Relaxed point defects in Mg2Zr5O12 (P-1)

Each is one defect in a periodic cell, named by the atoms that it adds and removes. Nearby atoms may have rearranged, and its site needn't be the most stable one. Unless it was free, the lattice is the bulk crystal's, which may come from another functional.

Mg in place of one O atom (Mg13O71Zr30, charge -3, atomic moments summing to 0.6 μB), relaxed in r2SCAN:
114
Lattice="-7.0228 6.0983 -0.0098 2.0419 2.3802 -12.0148 -11.1896 -6.0944 0.0055" pbc="T T T"
O -8.698 4.832 -11.559
O -2.645 4.894 -11.564
O -7.661 -1.253 -11.499
O -10.833 3.363 -11.495
O -4.8 3.397 -11.503
Mg -6.691 4.121 -11.528
Mg -12.647 4.198 -11.486
Mg -0.576 4.155 -11.498
O -9.877 -2.719 -11.35
Zr -10.81 1.276 -10.965
Zr -4.765 1.283 -10.958
O -12.84 1.526 -10.984
O -0.762 1.537 -11.015
O -6.777 1.517 -10.908
Zr -5.737 7.406 -10.908
O -10.275 -0.482 -9.993
O -4.284 -0.505 -9.993
O -5.083 5.643 -10.013
Zr -9.635 4.302 -9.875
Zr -8.609 -1.738 -9.756
O -9.335 2.265 -9.797
Zr -3.468 4.346 -9.819
O -3.323 2.268 -9.742
O -15.472 2.28 -9.553
O -1.186 3.844 -9.456
O -7.176 3.856 -9.467
O -6.305 -2.225 -9.378
Zr -13.517 1.81 -9.056
Zr -1.445 1.813 -9.105
Zr -7.5 1.844 -8.973
O 0.506 1.312 -8.707
O -8.722 5.832 -8.673
O -13.748 -0.25 -8.564
O -11.544 1.342 -8.65
O -7.751 -0.201 -8.508
O -5.539 1.326 -8.526
Zr -6.294 5.337 -8.294
Zr -11.459 -0.731 -8.211
Zr -5.442 -0.723 -8.148
O -9.757 -1.988 -7.949
O -4.561 4.069 -7.914
O -10.701 4.165 -7.909
Mg -9.234 -3.884 -7.411
O -8.459 2.313 -7.212
O -2.159 1.807 -7.124
O -14.08 2.069 -7.148
Mg -10.5 2.264 -7.148
Mg -4.393 2.238 -7.038
O -5.071 6.407 -6.888
O -12.523 -1.561 -6.605
Zr -2.421 -0.463 -6.624
O -10.416 0.194 -6.571
O -7.351 4.878 -6.577
O -4.343 0.23 -6.486
O -6.52 -1.329 -6.431
Zr -14.553 -0.723 -6.406
Zr -8.61 -0.768 -6.307
O -8.748 -2.767 -5.756
O -5.808 2.457 -5.603
O -11.7 2.277 -5.494
Zr -1.473 2.822 -5.405
Zr -13.631 2.943 -5.356
Zr -7.753 2.94 -5.393
O -3.436 3.491 -5.434
O -9.638 3.985 -5.374
Mg -6.169 5.964 -5.292
O -10.841 -4.176 -5.157
O -7.795 0.773 -5.093
O -13.71 0.461 -4.961
Mg -11.678 0.144 -4.926
Mg -5.72 0.193 -4.938
O -1.841 0.479 -4.857
O -11.571 -1.732 -4.113
O -6.762 4.403 -4.069
O -5.394 -1.7 -4.028
Zr -9.581 -2.6 -3.877
Zr -4.901 3.443 -3.908
Zr -10.732 3.118 -3.787
O -4.605 1.238 -3.575
Mg -11.369 -4.762 -3.39
O -7.436 -3.539 -3.406
O -10.7 1.048 -3.42
O -8.543 2.604 -3.402
O -1.941 2.433 -3.333
Zr -8.709 0.409 -3.16
Zr -14.835 0.441 -3.105
Zr -2.848 0.518 -3.001
O -14.834 -1.638 -2.567
O -9.878 4.627 -2.513
O -6.792 0.161 -2.424
O -8.867 -1.505 -2.29
O -12.891 0.065 -2.277
Zr -6.602 -1.917 -2.192
Zr -12.598 -1.97 -2.142
O -0.878 0.15 -2.082
Zr -7.649 4.178 -2.112
O -10.87 -3.326 -2.034
O -11.872 2.919 -1.955
O -5.917 2.975 -2.022
O -9.42 0.873 -1.172
O -15.387 0.828 -1.124
O -3.457 0.957 -1.124
Zr -11.417 1.059 -1.148
Zr -5.474 1.167 -1.087
Zr -10.35 -5.056 -0.902
Mg -15.587 -1.849 -0.567
O -5.382 -0.94 -0.561
Mg -10.584 4.204 -0.561
Mg -9.521 -1.867 -0.458
O -11.38 -1.057 -0.535
O -13.51 -2.537 -0.409
O -7.41 -2.511 -0.398
O -8.455 3.579 -0.379
O -6.289 5.079 -0.446

Mg in place of one Zr atom (Mg13O72Zr29, charge -1, atomic moments summing to 0.8 μB), loosely relaxed in r2SCAN:
114
Lattice="-7.0228 6.0983 -0.0098 2.0419 2.3802 -12.0148 -11.1896 -6.0944 0.0055" pbc="T T T"
O -7.739 -1.221 -11.557
O -8.658 4.809 -11.594
O -2.61 4.863 -11.558
O -9.898 -2.717 -11.489
Mg -5.678 -1.855 -11.479
O -10.859 3.382 -11.518
O -4.765 3.392 -11.495
Mg -0.572 4.224 -11.476
Mg -6.616 4.222 -11.431
Zr -10.827 1.288 -10.988
Zr -4.757 1.296 -10.971
O -6.82 1.614 -11.011
Zr -5.705 7.368 -10.97
O -12.858 1.479 -10.925
O -0.717 1.47 -10.924
O -10.352 -0.505 -10.037
O -4.29 -0.519 -10.042
O -5.239 5.576 -10.033
Zr -8.66 -1.787 -9.854
Zr -9.631 4.311 -9.891
Zr -3.529 4.311 -9.87
O -9.399 2.256 -9.758
O -15.463 2.25 -9.728
O -3.317 2.253 -9.728
O -6.327 -2.246 -9.418
O -1.193 3.848 -9.41
O -7.28 3.857 -9.385
Zr -13.561 1.835 -9.042
Zr -1.422 1.832 -9.035
Zr -7.526 1.851 -9.039
O -13.855 -0.235 -8.605
O -7.773 -0.23 -8.592
O -5.568 1.313 -8.596
O -8.77 5.858 -8.615
O -11.622 1.311 -8.504
O 0.512 1.295 -8.506
Zr -11.439 -0.762 -8.171
Zr -5.403 -0.757 -8.193
Zr -6.337 5.33 -8.158
O -9.716 -1.984 -7.95
O -10.681 4.108 -7.955
O -4.587 4.124 -7.936
Mg -9.52 -3.847 -7.067
O -14.429 1.894 -7.085
O -8.403 1.94 -7.128
O -2.319 1.914 -7.094
Mg -10.488 2.248 -7.058
Mg -4.415 2.234 -7.119
O -12.583 -1.47 -6.601
O -6.504 -1.493 -6.602
Zr -2.457 -0.551 -6.619
Zr -14.567 -0.505 -6.617
Zr -8.492 -0.505 -6.574
O -7.479 4.645 -6.588
O -10.41 0.13 -6.467
O -4.368 0.148 -6.52
O -5.288 6.239 -6.482
O -10.869 -3.858 -5.519
O -5.739 2.258 -5.55
O -9.672 3.805 -5.457
O -8.685 -2.279 -5.446
O -11.782 2.176 -5.44
Zr -7.676 2.84 -5.362
Zr -13.687 2.893 -5.38
Zr -1.566 2.895 -5.413
O -3.572 3.85 -5.435
O -7.76 0.525 -4.985
Mg -5.705 0.147 -4.887
O -13.839 0.46 -4.921
O -1.731 0.456 -4.935
Mg -6.649 6.247 -4.926
Mg -11.698 0.165 -4.833
O -5.507 -1.756 -4.094
O -11.565 -1.72 -4.076
O -6.472 4.349 -4.101
Zr -4.717 3.152 -3.862
Zr -9.787 -2.894 -3.792
Zr -10.725 3.097 -3.774
O -16.701 1.099 -3.476
O -4.531 1.098 -3.511
O -7.424 -3.491 -3.429
O -8.424 2.616 -3.421
O -2.3 2.618 -3.435
O -10.581 1.087 -3.264
Zr -14.768 0.55 -2.992
Mg -8.593 0.533 -3.023
Zr -2.602 0.552 -2.979
O -14.973 -1.47 -2.627
O -8.86 -1.494 -2.594
O -9.857 4.638 -2.603
O -12.884 0.122 -2.299
O -6.759 0.143 -2.342
O -0.711 0.108 -2.302
Zr -12.643 -1.931 -2.178
Zr -6.627 -1.864 -2.196
Zr -7.539 4.135 -2.196
O -10.966 -3.203 -1.982
O -11.897 2.945 -1.959
O -5.808 2.923 -1.991
Zr -10.474 -5 -1.067
O -15.467 0.887 -1.096
O -3.334 0.892 -1.108
Zr -11.429 1.097 -1.147
Zr -5.382 1.086 -1.108
O -9.328 0.768 -1.043
Mg -15.633 -1.855 -0.563
Mg -9.532 -1.837 -0.616
Mg -10.528 4.241 -0.562
O -13.567 -2.479 -0.475
O -11.399 -0.989 -0.549
O -5.341 -0.983 -0.501
O -8.451 3.589 -0.477
O -6.294 5.098 -0.521
O -7.49 -2.457 -0.44

Zr in place of one O atom (Mg12O71Zr31, charge +2), loosely relaxed in r2SCAN:
114
Lattice="-7.0228 6.0983 -0.0098 2.0419 2.3802 -12.0148 -11.1896 -6.0944 0.0055" pbc="T T T"
O -8.712 4.873 -11.568
O -7.709 -1.187 -11.469
O -10.862 3.383 -11.515
O -4.749 3.378 -11.499
Mg -6.638 4.138 -11.454
O -2.589 4.752 -11.511
Mg -5.696 -1.895 -11.429
Mg -0.624 4.154 -11.415
O -9.969 -2.69 -11.338
Zr -4.761 1.281 -10.964
O -6.778 1.573 -10.954
Zr -10.817 1.297 -10.937
O -12.85 1.633 -10.909
O -0.735 1.568 -10.934
Zr -5.722 7.386 -10.856
O -10.356 -0.493 -10
O -4.303 -0.527 -10.042
O -5.162 5.581 -10.005
Zr -9.629 4.33 -9.863
Zr -3.549 4.254 -9.809
Zr -8.662 -1.758 -9.729
O -3.33 2.205 -9.715
O -15.453 2.287 -9.683
O -9.389 2.282 -9.734
O -7.253 3.862 -9.434
O -1.242 3.853 -9.362
O -6.341 -2.206 -9.34
Zr -7.494 1.861 -9.053
Zr -1.435 1.829 -9.037
Zr -13.564 1.879 -8.986
O -13.842 -0.221 -8.551
O -7.795 -0.192 -8.575
O -11.622 1.334 -8.557
O -5.552 1.32 -8.562
O 0.535 1.307 -8.617
O -8.711 5.846 -8.62
Zr -11.491 -0.734 -8.185
Zr -5.38 -0.723 -8.182
Zr -6.334 5.33 -8.236
O -9.731 -1.953 -7.904
O -4.594 4.077 -7.937
O -10.659 4.152 -7.935
Mg -9.513 -3.858 -7.146
O -2.256 1.863 -7.092
O -8.379 1.961 -7.102
O -14.469 2.059 -7.106
Mg -4.388 2.22 -7.101
Mg -10.491 2.271 -7.12
O -12.55 -1.474 -6.56
Zr -14.576 -0.598 -6.614
Zr -2.442 -0.515 -6.633
Zr -8.541 -0.435 -6.611
O -7.43 4.695 -6.578
O -5.247 6.268 -6.634
O -6.513 -1.329 -6.544
O -10.441 0.211 -6.524
O -4.328 0.179 -6.505
O -11.837 2.318 -5.568
O -10.803 -3.914 -5.509
O -5.737 2.196 -5.51
Zr -13.731 3.019 -5.465
O -3.552 3.71 -5.532
O -8.739 -2.14 -5.413
Zr -7.651 2.912 -5.415
Zr -1.538 2.852 -5.399
O -9.641 3.866 -5.42
Mg -6.649 6.215 -5.179
Mg -11.745 0.086 -4.993
Mg -5.703 0.116 -4.961
O -13.78 0.501 -5.016
O -7.795 0.527 -4.934
O -1.698 0.468 -4.924
O -11.609 -1.781 -4.091
O -5.531 -1.721 -4.06
O -6.425 4.359 -4.146
Zr -9.812 -2.938 -3.858
Zr -4.595 2.976 -3.917
Zr -10.83 3.11 -3.874
O -10.651 1.048 -3.555
O -7.543 -3.399 -3.51
O -8.446 2.583 -3.478
O -4.548 0.97 -3.446
O -2.354 2.544 -3.442
Zr -14.481 0.722 -3.089
Zr -8.732 0.498 -3.025
Zr -2.561 0.471 -2.971
O -14.799 -1.427 -2.91
O -8.918 -1.479 -2.554
O -9.905 4.554 -2.54
Zr -5.543 5.386 -2.509
O -0.647 0.015 -2.272
O -12.791 0.079 -2.255
O -6.822 0.184 -2.283
Zr -12.674 -1.952 -2.166
Zr -6.582 -1.884 -2.157
O -12.013 2.816 -2.05
Zr -7.796 3.983 -2.11
O -10.989 -3.23 -2.039
O -5.677 3.066 -2
O -15.701 0.879 -1.36
O -9.392 0.946 -1.144
O -3.286 0.887 -1.117
Zr -5.332 1.105 -1.102
Zr -11.418 1.105 -1.043
Zr -10.666 -4.792 -0.827
O -5.337 -0.987 -0.566
O -13.636 -2.464 -0.453
O -7.496 -2.504 -0.463
Mg -9.518 -1.797 -0.529
Mg -3.501 -1.822 -0.479
O -11.402 -1.032 -0.504
O -6.236 5.169 -0.407
O -8.458 3.587 -0.311
Mg -15.635 -1.962 -0.188

Zr in place of one O atom (Mg12O71Zr31, charge +4), loosely relaxed in r2SCAN:
114
Lattice="-7.0228 6.0983 -0.0098 2.0419 2.3802 -12.0148 -11.1896 -6.0944 0.0055" pbc="T T T"
O -7.605 -1.379 -11.558
O -2.624 4.846 -11.572
O -8.647 4.912 -11.556
O -10.785 3.435 -11.463
O -4.752 3.391 -11.492
Mg -6.607 4.217 -11.439
Mg -0.649 4.167 -11.43
O -9.989 -2.7 -11.337
Mg -5.564 -1.812 -11.198
Zr -4.758 1.294 -10.965
O -6.789 1.508 -10.955
Zr -10.752 1.337 -10.887
O -0.744 1.548 -10.886
O -12.761 1.732 -10.911
Zr -5.76 7.419 -10.738
O -10.248 -0.474 -9.97
O -4.317 -0.513 -10.022
O -5.153 5.591 -9.985
Zr -3.523 4.277 -9.858
Zr -9.592 4.357 -9.854
Zr -8.601 -1.759 -9.721
O -3.321 2.224 -9.712
O -15.424 2.283 -9.688
O -9.37 2.318 -9.679
O -7.225 3.867 -9.444
O -1.232 3.872 -9.417
O -6.334 -2.206 -9.276
Zr -7.471 1.86 -9.061
Zr -1.453 1.848 -8.997
Zr -13.54 1.864 -8.975
O -13.819 -0.231 -8.568
O -7.75 -0.2 -8.576
O -11.601 1.308 -8.571
O 0.554 1.312 -8.591
O -8.716 5.867 -8.616
O -5.538 1.357 -8.547
Zr -11.455 -0.759 -8.204
Zr -5.387 -0.683 -8.157
Zr -6.319 5.311 -8.243
O -9.688 -1.987 -7.899
O -4.562 4.074 -7.939
O -10.672 4.165 -7.93
Mg -9.474 -3.873 -7.071
O -8.395 1.915 -7.117
O -14.436 2.05 -7.08
Mg -4.379 2.225 -7.076
Mg -10.504 2.264 -7.127
O -2.207 1.852 -7.048
Zr -14.569 -0.689 -6.674
O -12.52 -1.543 -6.578
Zr -2.485 -0.548 -6.644
Zr -8.551 -0.447 -6.608
O -7.461 4.658 -6.63
O -5.234 6.238 -6.583
O -6.518 -1.28 -6.509
O -10.447 0.19 -6.533
O -4.337 0.206 -6.499
Zr -6.691 -3.015 -5.455
O -11.863 2.246 -5.541
O -5.744 2.206 -5.472
Zr -7.688 2.853 -5.463
O -3.528 3.668 -5.504
O -9.668 3.83 -5.451
O -10.743 -4.045 -5.28
O -8.76 -2.138 -5.347
Zr -1.502 2.835 -5.348
Mg -6.803 6.116 -5.338
Mg -11.723 0.062 -5.007
Mg -5.72 0.109 -4.951
O -13.796 0.329 -5.003
O -1.734 0.426 -4.907
O -7.815 0.537 -4.937
O -6.473 4.433 -4.229
O -11.592 -1.779 -4.05
O -5.498 -1.725 -4.073
Zr -4.572 2.909 -3.898
Zr -10.847 3.066 -3.88
Zr -9.799 -2.926 -3.72
O -8.529 2.553 -3.556
O -7.424 -3.442 -3.53
O -4.547 0.935 -3.456
O -10.713 0.983 -3.469
O -2.373 2.548 -3.416
Zr -14.503 0.613 -3.209
Zr -2.587 0.448 -2.964
Zr -8.737 0.476 -3.022
O -9.385 -4.82 -2.627
O -14.862 -1.49 -2.637
Zr -5.683 5.268 -2.599
O -8.916 -1.502 -2.495
O -9.947 4.538 -2.531
O -6.821 0.145 -2.314
O -0.698 -0.056 -2.231
Zr -12.699 -1.889 -2.105
Zr -6.556 -1.921 -2.147
O -12.955 0.182 -2.09
O -5.831 2.997 -2.113
Zr -7.942 3.876 -2.135
O -11.953 2.864 -2.016
O -11.079 -3.136 -1.937
O -9.307 1.103 -1.181
O -3.326 0.878 -1.109
Zr -5.379 1.116 -1.111
Zr -11.372 1.155 -1.035
Zr -10.784 -4.8 -0.862
O -7.468 -2.552 -0.453
Mg -9.52 -1.879 -0.512
Mg -3.543 -1.772 -0.457
O -11.36 -0.959 -0.509
O -5.362 -0.966 -0.548
O -17.036 -0.65 -0.526
O -13.541 -2.48 -0.369
O -8.321 3.689 -0.255
Mg -15.472 -1.872 -0.242

Zr in place of one O atom (Mg12O71Zr31, charge +6), loosely relaxed in r2SCAN:
114
Lattice="-7.0228 6.0983 -0.0098 2.0419 2.3802 -12.0148 -11.1896 -6.0944 0.0055" pbc="T T T"
O -7.593 -1.411 -11.572
O -8.634 4.924 -11.558
O -10.745 3.43 -11.467
O -4.744 3.384 -11.481
O -2.621 4.825 -11.538
Mg -6.592 4.22 -11.424
Mg -0.665 4.167 -11.409
O -10.016 -2.709 -11.331
Mg -12.559 4.257 -11.199
O -6.788 1.538 -10.979
Zr -10.74 1.345 -10.892
Zr -4.761 1.283 -10.948
O -12.746 1.773 -10.91
O -0.739 1.534 -10.849
Zr -5.774 7.391 -10.678
O -10.256 -0.486 -10.004
O -4.303 -0.528 -10.028
O -5.182 5.563 -9.975
Zr -3.534 4.26 -9.827
Zr -9.566 4.36 -9.838
Zr -8.597 -1.752 -9.692
O -3.315 2.211 -9.699
O -15.417 2.283 -9.711
O -9.374 2.314 -9.668
O -7.242 3.874 -9.419
O -1.236 3.862 -9.399
O -6.341 -2.2 -9.261
Zr -7.468 1.863 -9.081
Zr -1.455 1.846 -8.962
Zr -13.538 1.87 -8.971
O -13.827 -0.228 -8.571
O -7.754 -0.185 -8.59
O -11.602 1.299 -8.6
O 0.565 1.301 -8.563
O -5.529 1.355 -8.585
O -8.699 5.867 -8.579
Zr -11.459 -0.762 -8.22
Zr -5.364 -0.679 -8.168
Zr -6.325 5.303 -8.198
O -9.682 -1.982 -7.911
O -4.557 4.084 -7.918
O -10.657 4.177 -7.922
Mg -10.51 2.262 -7.174
Mg -9.491 -3.871 -7.059
O -8.4 1.918 -7.123
O -14.451 2.022 -7.072
Mg -4.375 2.222 -7.108
O -2.228 1.854 -7.028
Zr -14.564 -0.657 -6.671
O -12.51 -1.535 -6.569
Zr -2.488 -0.529 -6.62
Zr -8.55 -0.408 -6.628
O -10.446 0.207 -6.565
O -7.454 4.67 -6.571
O -6.523 -1.256 -6.527
O -4.346 0.217 -6.498
O -5.233 6.22 -6.518
O -11.87 2.288 -5.583
Zr -6.701 -2.97 -5.501
O -5.752 2.234 -5.49
Zr -7.719 2.857 -5.482
O -3.528 3.688 -5.494
O -8.774 -2.115 -5.374
O -9.668 3.859 -5.421
O -10.762 -4.02 -5.325
Zr -1.514 2.846 -5.345
Mg -6.799 6.128 -5.265
Mg -11.685 0 -5.05
Mg -5.727 0.109 -4.959
O -13.712 0.351 -4.999
O -7.808 0.54 -4.941
O -1.732 0.455 -4.864
O -5.515 -1.718 -4.069
O -6.545 4.4 -4.096
O -11.579 -1.799 -4.039
Zr -4.59 2.903 -3.957
Zr -10.893 3.043 -3.923
Zr -9.781 -2.944 -3.783
O -7.471 -3.387 -3.555
O -8.584 2.513 -3.586
O -4.542 0.94 -3.463
O -10.739 0.954 -3.506
O -2.41 2.572 -3.367
Zr -14.318 0.743 -3.228
Zr -8.763 0.438 -3.052
O -14.925 -1.307 -2.87
Zr -2.601 0.478 -2.948
O -16.41 1.08 -2.914
O -8.925 -1.517 -2.491
O -9.945 4.514 -2.49
Zr -5.644 5.243 -2.523
O -6.836 0.183 -2.306
Zr -8.074 3.782 -2.162
O -7.704 5.937 -2.198
Zr -12.631 -1.921 -2.096
Zr -6.562 -1.884 -2.137
O -12.02 2.805 -2.064
O -11.033 -3.231 -1.975
O -12.939 0.129 -2.032
O -5.787 3.081 -2.048
O -9.281 1.22 -1.242
O -3.33 0.853 -1.087
Zr -5.388 1.118 -1.076
Zr -11.35 1.167 -1.024
Zr -10.818 -4.81 -0.785
O -5.37 -0.966 -0.555
O -7.466 -2.568 -0.455
Mg -9.489 -1.901 -0.511
O -11.325 -0.997 -0.525
O -16.982 -0.619 -0.532
O -13.582 -2.47 -0.421
Mg -3.553 -1.736 -0.403
O -8.285 3.691 -0.265
Mg -15.488 -1.89 -0.137

Zr in place of one O atom (Mg12O71Zr31, charge -2), loosely relaxed in r2SCAN:
114
Lattice="-7.0228 6.0983 -0.0098 2.0419 2.3802 -12.0148 -11.1896 -6.0944 0.0055" pbc="T T T"
O -2.602 4.835 -11.554
O -8.75 4.862 -11.585
O -10.884 3.371 -11.489
O -4.765 3.389 -11.506
Mg -12.756 4.125 -11.535
Mg -6.658 4.123 -11.489
O -7.69 -1.209 -11.445
Mg -0.615 4.139 -11.447
O -9.939 -2.67 -11.332
Zr -4.761 1.299 -10.981
O -6.787 1.543 -10.953
O -0.762 1.602 -10.997
Zr -10.821 1.272 -10.896
O -12.853 1.537 -10.877
Zr -5.719 7.401 -10.941
O -4.253 -0.473 -10.016
O -5.123 5.616 -10.014
O -10.316 -0.467 -9.897
Zr -9.639 4.329 -9.881
Zr -8.667 -1.774 -9.76
Zr -3.509 4.321 -9.822
O -15.458 2.271 -9.676
O -9.378 2.285 -9.724
O -3.333 2.255 -9.73
O -7.227 3.85 -9.477
O -1.235 3.878 -9.394
O -6.289 -2.233 -9.342
Zr -1.437 1.835 -9.087
Zr -13.585 1.841 -8.966
Zr -7.488 1.861 -9.039
O 0.513 1.332 -8.673
O -8.696 5.843 -8.687
O -7.763 -0.209 -8.579
O -5.548 1.321 -8.561
O -13.822 -0.215 -8.469
O -11.625 1.349 -8.525
Zr -6.308 5.346 -8.284
Zr -5.386 -0.726 -8.189
Zr -11.531 -0.726 -8.14
O -9.726 -1.948 -7.867
O -4.598 4.055 -7.944
O -10.651 4.161 -7.941
Mg -9.494 -3.864 -7.215
O -2.17 1.808 -7.132
O -8.423 1.953 -7.132
Mg -4.378 2.212 -7.077
O -14.464 2.251 -7.12
Mg -10.495 2.288 -7.115
O -5.204 6.32 -6.791
Zr -2.4 -0.483 -6.668
Zr -8.541 -0.441 -6.609
O -7.407 4.73 -6.629
O -12.545 -1.541 -6.534
O -6.489 -1.243 -6.506
O -10.456 0.214 -6.499
O -4.294 0.201 -6.515
Zr -14.639 -0.737 -6.405
O -5.802 2.245 -5.614
O -11.804 2.406 -5.57
O -10.707 -3.935 -5.518
O -3.482 3.497 -5.545
Zr -6.692 -3.046 -5.421
Zr -1.471 2.774 -5.353
Zr -7.708 2.886 -5.365
O -9.639 3.914 -5.432
O -8.687 -2.049 -5.33
Mg -6.556 6.177 -5.241
O -13.669 0.53 -5.091
Mg -11.726 0.024 -4.955
Mg -5.682 0.193 -4.956
O -1.682 0.497 -4.957
O -7.821 0.601 -4.929
O -11.567 -1.812 -4.078
O -6.749 4.299 -4.145
O -5.545 -1.679 -4.041
Zr -10.8 3.116 -3.854
Zr -4.796 3.25 -3.931
Zr -9.761 -2.999 -3.793
O -10.676 1.02 -3.564
O -7.525 -3.47 -3.505
O -4.577 1.078 -3.446
O -2.135 2.529 -3.389
O -8.617 2.575 -3.429
Zr -14.617 0.553 -3.193
Zr -8.754 0.488 -3.015
Zr -2.623 0.539 -3.005
O -9.941 4.615 -2.554
Zr -5.61 5.449 -2.643
O -14.798 -1.638 -2.451
O -8.861 -1.497 -2.529
O -12.8 0.067 -2.303
O -0.736 0.102 -2.25
O -6.848 0.153 -2.292
Zr -6.604 -1.91 -2.164
Zr -12.661 -1.96 -2.127
Zr -7.788 4.038 -2.107
O -11.97 2.844 -2.048
O -5.925 2.934 -2
O -10.864 -3.134 -1.941
O -15.558 0.787 -1.176
O -9.443 0.907 -1.144
O -3.319 0.929 -1.133
Zr -11.479 1.075 -1.066
Zr -5.355 1.147 -1.15
Zr -10.568 -4.866 -0.92
O -5.361 -0.989 -0.572
Mg -9.554 -1.856 -0.53
Mg -3.526 -1.843 -0.524
O -11.399 -0.99 -0.46
O -7.482 -2.521 -0.439
Mg -15.529 -1.881 -0.402
O -6.31 5.09 -0.434
O -13.484 -2.53 -0.326
O -8.523 3.559 -0.305

Zr in place of one O atom (Mg12O71Zr31, charge -4), loosely relaxed in r2SCAN:
114
Lattice="-7.0228 6.0983 -0.0098 2.0419 2.3802 -12.0148 -11.1896 -6.0944 0.0055" pbc="T T T"
Mg -12.769 4.095 -11.566
O -8.722 4.824 -11.568
O -2.61 4.881 -11.552
O -7.699 -1.214 -11.466
O -10.884 3.383 -11.497
O -4.764 3.402 -11.485
Mg -6.672 4.09 -11.489
Mg -0.61 4.212 -11.457
O -9.962 -2.66 -11.352
Zr -4.757 1.295 -10.963
O -0.778 1.549 -11.002
O -6.792 1.553 -10.958
Zr -5.727 7.403 -10.963
Zr -10.816 1.287 -10.925
O -12.836 1.544 -10.867
O -4.196 -0.445 -9.98
O -5.121 5.635 -10.008
O -10.347 -0.472 -9.925
Zr -9.634 4.322 -9.88
Zr -8.686 -1.776 -9.782
Zr -3.507 4.335 -9.818
O -15.438 2.285 -9.729
O -9.374 2.273 -9.738
O -3.331 2.27 -9.712
O -7.214 3.832 -9.466
O -6.253 -2.221 -9.378
O -1.226 3.881 -9.419
Zr -1.427 1.843 -9.092
Zr -7.49 1.846 -9.034
Zr -13.582 1.856 -8.952
O 0.526 1.362 -8.683
O -8.657 5.832 -8.685
O -7.784 -0.217 -8.613
O -5.554 1.301 -8.558
O -13.812 -0.209 -8.486
O -11.623 1.359 -8.497
Zr -6.321 5.361 -8.296
Zr -5.386 -0.752 -8.164
Zr -11.53 -0.718 -8.133
O -4.596 4.047 -7.96
O -9.721 -1.946 -7.867
O -10.642 4.148 -7.931
Mg -9.485 -3.871 -7.17
O -14.474 2.287 -7.164
O -2.163 1.781 -7.141
O -8.427 1.942 -7.133
Mg -4.363 2.204 -7.091
Mg -10.52 2.293 -7.062
O -5.19 6.308 -6.835
Zr -2.379 -0.481 -6.658
O -12.56 -1.573 -6.583
Zr -8.518 -0.436 -6.607
O -7.39 4.743 -6.616
O -6.5 -1.219 -6.506
O -10.454 0.206 -6.489
O -4.278 0.196 -6.512
Zr -14.643 -0.753 -6.396
O -10.75 -3.96 -5.577
O -5.801 2.243 -5.645
O -3.485 3.469 -5.571
O -11.82 2.368 -5.514
O -9.637 3.898 -5.441
Zr -6.837 -3.144 -5.334
O -8.692 -1.959 -5.256
Zr -1.456 2.779 -5.338
Zr -7.709 2.875 -5.344
Mg -6.488 6.191 -5.242
O -13.619 0.499 -5.122
Mg -5.679 0.164 -4.973
Mg -11.704 0.047 -4.935
O -1.698 0.489 -4.942
O -7.811 0.632 -4.923
O -11.591 -1.809 -4.112
O -6.762 4.285 -4.127
O -5.537 -1.678 -4.029
Zr -4.805 3.242 -3.958
Zr -10.831 3.112 -3.864
Zr -9.664 -3.094 -3.815
O -10.701 1.003 -3.494
O -4.582 1.067 -3.458
O -2.155 2.531 -3.384
O -8.651 2.563 -3.424
Zr -14.715 0.589 -3.288
O -7.416 -3.437 -3.247
Zr -8.761 0.443 -3.025
Zr -2.631 0.547 -2.998
O -9.933 4.631 -2.556
Zr -5.643 5.415 -2.632
O -14.814 -1.619 -2.533
O -8.855 -1.507 -2.477
O -12.855 0.115 -2.316
O -6.86 0.196 -2.266
Zr -12.66 -1.921 -2.188
O -0.744 0.085 -2.249
Zr -6.563 -1.878 -2.144
Zr -7.815 4.021 -2.113
O -10.897 -3.137 -1.961
O -11.88 2.911 -1.977
O -5.911 2.947 -2.01
O -15.577 0.695 -1.156
O -9.435 0.901 -1.15
O -3.324 0.967 -1.125
Zr -11.472 1.072 -1.111
Zr -5.361 1.173 -1.131
Zr -10.569 -4.868 -0.969
Mg -9.547 -1.86 -0.544
O -11.399 -0.984 -0.484
O -5.346 -0.954 -0.528
Mg -10.573 4.205 -0.548
O -13.505 -2.484 -0.368
O -7.45 -2.521 -0.39
Mg -15.527 -1.82 -0.414
O -6.334 5.076 -0.439
O -8.524 3.525 -0.305
